Relaxed structures from a DFT study of the D022 Al3Nb(112) / 7 atomic planes of Ta-terminated rock-salt TaN(111) / D022 Al3Nb(112) junction

They can include metastable forms and reference structures, such as a clean host or a free molecule. Learned potentials proposed many of the starting structures, and made any amorphous part.

The stack (90 Al, 30 N, 30 Nb and 40 Ta atoms), relaxed in r2SCAN under constraints:
190
Lattice="5.4101 0 0 0 15.3304 0 0 0 44" pbc="T T F"
Nb 0.004 2.185 6.5
Al 2.709 2.185 6.5
Al 1.357 4.74 6.5
Al 4.06 4.74 6.5
Nb 0.004 7.295 6.5
Al 2.709 7.295 6.5
Al 1.357 9.85 6.5
Al 4.06 9.85 6.5
Nb 0.004 12.405 6.5
Al 2.709 12.405 6.5
Al 1.357 14.961 6.5
Al 4.06 14.961 6.5
Al 0.004 0.727 8.789
Nb 2.709 0.727 8.789
Al 1.355 3.282 8.789
Al 4.062 3.282 8.789
Al 0.004 5.837 8.789
Nb 2.709 5.837 8.789
Al 1.355 8.392 8.789
Al 4.062 8.392 8.789
Al 0.004 10.947 8.789
Nb 2.709 10.947 8.789
Al 1.355 13.502 8.789
Al 4.062 13.502 8.789
Al 1.355 1.836 11.103
Al 4.063 1.838 11.101
Nb 0.002 4.385 11.101
Al 2.708 4.371 11.083
Al 1.356 6.944 11.074
Al 4.059 6.944 11.073
Nb 0.002 9.503 11.089
Al 2.707 9.513 11.066
Al 1.357 12.06 11.077
Al 4.062 12.06 11.078
Nb 0.004 14.624 11.101
Al 2.709 14.613 11.081
Nb 2.704 8.067 13.337
Al 0.006 13.162 13.347
Al 1.351 0.374 13.414
Al 4.062 0.38 13.405
Al 0.006 2.933 13.422
Nb 2.71 2.935 13.41
Al 1.347 5.483 13.354
Al 4.057 5.486 13.35
Al 5.409 8.057 13.366
Al 1.338 10.589 13.373
Al 4.075 10.591 13.372
Nb 2.71 13.174 13.361
Al 2.676 6.671 15.521
Al 2.701 11.492 15.521
Nb 5.386 6.533 15.591
Nb 5.407 11.795 15.598
Al 2.7 1.38 15.673
Al 1.407 4.082 15.734
Al 4.056 4.071 15.72
Al 1.421 14.178 15.73
Al 4.048 14.202 15.706
Nb 5.406 1.534 15.766
Al 1.352 9.095 15.817
Al 4.136 9.107 15.786
Ta 2.809 2.917 18.016
Ta 2.831 5.856 17.977
Ta 0.126 7.609 18.048
Ta 2.833 12.286 18.042
Ta 2.796 15.273 17.996
Ta 0.066 4.471 18.09
Ta 0.081 10.616 18.057
Ta 0.05 13.726 18.079
Ta 2.821 9.086 18.199
Ta 0.047 1.433 18.471
N 1.11 6.039 19.255
N 1.055 12.175 19.277
N 1.126 3.047 19.385
N 3.686 7.542 19.385
N 1.082 9.085 19.39
N 3.616 10.7 19.41
N 1.108 15.156 19.383
N 3.517 1.419 19.517
N 3.653 4.474 19.453
N 3.64 13.724 19.477
Ta 4.723 6.059 20.531
Ta 4.653 2.933 20.619
Ta 4.72 9.205 20.589
Ta 4.717 12.156 20.624
Ta 1.717 10.661 20.736
Ta 4.646 15.231 20.653
Ta 1.733 1.436 20.802
Ta 1.761 4.551 20.758
Ta 1.783 7.504 20.765
Ta 1.715 13.692 20.77
N 2.942 6.03 21.804
N 2.841 9.119 21.799
N 2.858 12.163 21.787
N 2.819 2.984 21.887
N 2.815 15.2 21.915
N 5.272 4.497 22.003
N 5.275 7.611 21.975
N 5.148 1.45 22.087
N 5.233 10.648 22.103
N 5.25 13.692 22.091
Ta 0.919 2.929 23.132
Ta 0.947 6.045 23.088
Ta 0.965 9.119 23.12
Ta 0.898 15.306 23.125
Ta 3.445 7.58 23.237
Ta 0.964 12.151 23.154
Ta 3.438 4.548 23.271
Ta 3.374 10.656 23.267
Ta 3.371 13.607 23.301
Ta 3.368 1.422 23.359
N 4.438 3.006 24.437
N 4.574 6.062 24.374
N 4.451 9.087 24.414
N 1.555 4.434 24.505
N 1.573 7.655 24.507
N 4.475 12.111 24.48
N 1.599 13.726 24.5
N 4.405 15.269 24.505
N 1.57 1.441 24.635
N 1.625 10.636 24.613
Ta 2.633 6.047 25.419
Ta 5.269 13.725 25.692
Ta 2.614 3.009 25.8
Ta 2.63 9.085 25.811
Ta 5.258 10.525 25.849
Ta 2.599 12.195 25.833
Ta 2.554 15.202 25.843
Ta 5.26 1.624 25.913
Ta 5.282 4.563 25.874
Ta 5.295 7.538 25.894
Nb 2.683 5.947 28.124
Al 1.329 13.716 28.074
Al 3.955 13.704 28.105
Al 1.273 3.399 28.156
Al 4.035 3.41 28.17
Al 5.389 6.101 28.217
Al 1.259 8.633 28.16
Al 4.042 8.61 28.184
Nb 2.704 0.948 28.298
Nb 2.683 11.016 28.293
Al 0.004 0.81 28.369
Al 5.389 11.32 28.369
Al 1.333 1.998 30.537
Al 4.034 1.995 30.54
Al 2.674 4.548 30.469
Nb 5.38 4.545 30.48
Al 1.329 7.107 30.476
Al 4.028 7.101 30.485
Al 2.674 9.649 30.543
Nb 5.38 9.637 30.529
Al 1.343 12.222 30.518
Al 4.015 12.221 30.518
Al 2.681 14.754 30.524
Nb 5.386 14.745 30.553
Al 1.324 0.537 32.816
Al 4.032 0.537 32.818
Nb 2.678 3.096 32.789
Al 5.383 3.11 32.807
Al 1.325 5.645 32.787
Al 4.028 5.643 32.789
Nb 2.676 8.187 32.789
Al 5.381 8.198 32.809
Al 1.324 10.752 32.813
Al 4.028 10.751 32.812
Nb 2.678 13.309 32.801
Al 5.383 13.299 32.824
Al 2.677 1.644 35.101
Nb 5.382 1.644 35.101
Al 1.326 4.2 35.101
Al 4.028 4.2 35.101
Al 2.677 6.755 35.101
Nb 5.382 6.755 35.101
Al 1.326 9.31 35.101
Al 4.028 9.31 35.101
Al 2.677 11.865 35.101
Nb 5.382 11.865 35.101
Al 1.326 14.42 35.101
Al 4.028 14.42 35.101
Nb 2.677 0.186 37.39
Al 5.382 0.186 37.39
Al 1.323 2.741 37.39
Al 4.031 2.741 37.39
Nb 2.677 5.296 37.39
Al 5.382 5.296 37.39
Al 1.323 7.851 37.39
Al 4.031 7.851 37.39
Nb 2.677 10.406 37.39
Al 5.382 10.406 37.39
Al 1.323 12.961 37.39
Al 4.031 12.961 37.39

One of the parted halves (45 Al, 30 N, 15 Nb and 40 Ta atoms), relaxed in r2SCAN with the first 24 atoms held:
130
Lattice="5.4101 0 0 0 15.3304 0 0 0 44" pbc="T T F"
Nb 0 2.183 6.5
Al 2.705 2.183 6.5
Al 1.354 4.738 6.5
Al 4.056 4.738 6.5
Nb 0 7.293 6.5
Al 2.705 7.293 6.5
Al 1.354 9.848 6.5
Al 4.056 9.848 6.5
Nb 0 12.403 6.5
Al 2.705 12.403 6.5
Al 1.354 14.958 6.5
Al 4.056 14.958 6.5
Al 0 0.724 8.789
Nb 2.705 0.724 8.789
Al 1.351 3.279 8.789
Al 4.059 3.279 8.789
Al 0 5.834 8.789
Nb 2.705 5.834 8.789
Al 1.351 8.389 8.789
Al 4.059 8.389 8.789
Al 0 10.944 8.789
Nb 2.705 10.944 8.789
Al 1.351 13.5 8.789
Al 4.059 13.5 8.789
Al 1.349 1.837 11.074
Al 4.056 1.823 11.098
Al 2.707 4.393 11.076
Nb 5.409 4.389 11.079
Al 4.062 6.937 11.087
Al 1.352 6.959 11.053
Nb 0 9.506 11.085
Al 2.704 9.517 11.087
Al 1.345 12.052 11.11
Al 4.061 12.075 11.079
Nb 0 14.611 11.112
Al 2.706 14.615 11.105
Al 1.35 5.548 13.294
Al 5.408 8.044 13.347
Al 4.058 10.648 13.334
Al 1.36 0.419 13.379
Nb 2.709 2.937 13.376
Al 5.405 2.931 13.351
Al 4.053 5.48 13.413
Nb 2.7 8.038 13.376
Al 1.359 10.583 13.432
Al 0.013 13.175 13.423
Nb 2.714 13.162 13.431
Al 4.05 0.383 13.456
Al 1.354 4.082 15.384
Al 4.006 9.152 15.424
Al 1.384 14.369 15.609
Nb 0.063 1.615 15.709
Nb 5.386 6.663 15.66
Nb 0.01 11.664 15.692
Al 4.121 4.132 15.823
Al 1.281 9.092 15.805
Al 4.121 14.137 15.777
Al 2.795 1.676 15.939
Al 2.668 6.589 15.876
Al 2.67 11.829 15.939
Ta 1.36 4.423 17.999
Ta 4.131 5.92 18.139
Ta 4.274 9.014 18.051
Ta 1.348 1.333 18.163
Ta 1.403 7.475 18.181
Ta 1.449 10.599 18.158
Ta 4.179 12.157 18.212
Ta 1.389 13.575 18.159
Ta 4.111 15.229 18.25
Ta 4.095 2.852 18.278
N 3.055 4.419 19.335
N 3.231 7.503 19.305
N 3.253 10.534 19.299
N 3.104 1.357 19.431
N 3.129 13.662 19.38
N 0.675 2.905 19.485
N 0.653 5.953 19.48
N 0.677 9.045 19.518
N 0.695 12.065 19.546
N 0.655 15.131 19.514
Ta 5.033 1.355 20.618
Ta 5.019 4.432 20.588
Ta 5.008 7.512 20.632
Ta 5.02 10.553 20.643
Ta 5.032 13.621 20.631
Ta 2.65 9.021 20.725
Ta 2.578 2.905 20.807
Ta 2.606 5.943 20.755
Ta 2.627 12.083 20.774
Ta 2.6 15.161 20.822
N 1.454 1.359 21.892
N 1.434 4.445 21.859
N 1.487 7.502 21.856
N 1.501 10.544 21.876
N 1.473 13.609 21.888
N 4.506 2.895 22.074
N 4.492 5.972 22.074
N 4.495 9.035 22.113
N 4.509 12.086 22.109
N 4.503 15.151 22.096
Ta 3.393 1.366 23.202
Ta 3.395 4.429 23.177
Ta 3.385 7.497 23.205
Ta 3.39 10.568 23.225
Ta 3.393 13.622 23.212
Ta 0.916 2.902 23.391
Ta 0.923 5.965 23.368
Ta 0.937 9.024 23.366
Ta 0.934 12.087 23.385
Ta 0.922 15.157 23.404
N 5.203 1.366 24.44
N 5.195 4.436 24.424
N 5.208 7.493 24.428
N 5.219 10.554 24.442
N 5.211 13.62 24.446
N 2.861 2.902 24.607
N 2.849 5.953 24.607
N 2.85 9.027 24.631
N 2.855 12.097 24.64
N 2.862 15.158 24.623
Ta 1.831 1.366 25.66
Ta 1.833 4.428 25.661
Ta 1.816 7.49 25.657
Ta 1.831 10.556 25.682
Ta 1.839 13.626 25.683
Ta 4.624 2.902 25.82
Ta 4.628 5.958 25.806
Ta 4.643 9.025 25.811
Ta 4.647 12.092 25.824
Ta 4.631 15.159 25.825

One of the parted halves (45 Al and 15 Nb atoms), relaxed in r2SCAN with the first 24 atoms held:
60
Lattice="5.4101 0 0 0 15.3304 0 0 0 44" pbc="T T F"
Al 1.676 1.282 35.21
Al 4.383 1.282 35.21
Al 0.325 3.837 35.21
Nb 3.03 3.837 35.21
Al 1.676 6.392 35.21
Al 4.383 6.392 35.21
Al 0.325 8.947 35.21
Nb 3.03 8.947 35.21
Al 1.676 11.502 35.21
Al 4.383 11.502 35.21
Al 0.325 14.057 35.21
Nb 3.03 14.057 35.21
Nb 0.325 2.378 37.5
Al 3.03 2.378 37.5
Al 1.678 4.933 37.5
Al 4.381 4.933 37.5
Nb 0.325 7.488 37.5
Al 3.03 7.488 37.5
Al 1.678 10.043 37.5
Al 4.381 10.043 37.5
Nb 0.325 12.599 37.5
Al 3.03 12.599 37.5
Al 1.678 15.154 37.5
Al 4.381 15.154 37.5
Al 3.032 3.118 28.148
Al 3.03 8.226 28.148
Al 3.03 13.337 28.148
Al 1.634 0.549 28.33
Al 4.43 0.547 28.33
Al 1.633 5.658 28.329
Al 4.428 5.658 28.33
Al 1.632 10.769 28.331
Al 4.428 10.767 28.331
Nb 0.328 3.041 28.41
Nb 0.325 8.151 28.41
Nb 0.325 13.261 28.41
Al 0.327 1.591 30.636
Nb 3.032 1.613 30.608
Al 1.678 4.156 30.598
Al 4.384 4.156 30.598
Al 0.325 6.7 30.635
Nb 3.03 6.723 30.608
Al 1.677 9.266 30.598
Al 4.383 9.266 30.598
Al 0.325 11.812 30.637
Nb 3.03 11.833 30.608
Al 1.678 14.376 30.598
Al 4.383 14.376 30.598
Nb 0.326 0.166 32.924
Al 3.031 0.161 32.903
Al 1.677 2.723 32.909
Al 4.385 2.722 32.909
Nb 0.325 5.276 32.924
Al 3.03 5.269 32.901
Al 1.676 7.833 32.909
Al 4.384 7.832 32.91
Nb 0.325 10.386 32.924
Al 3.03 10.38 32.901
Al 1.676 12.943 32.909
Al 4.384 12.942 32.91
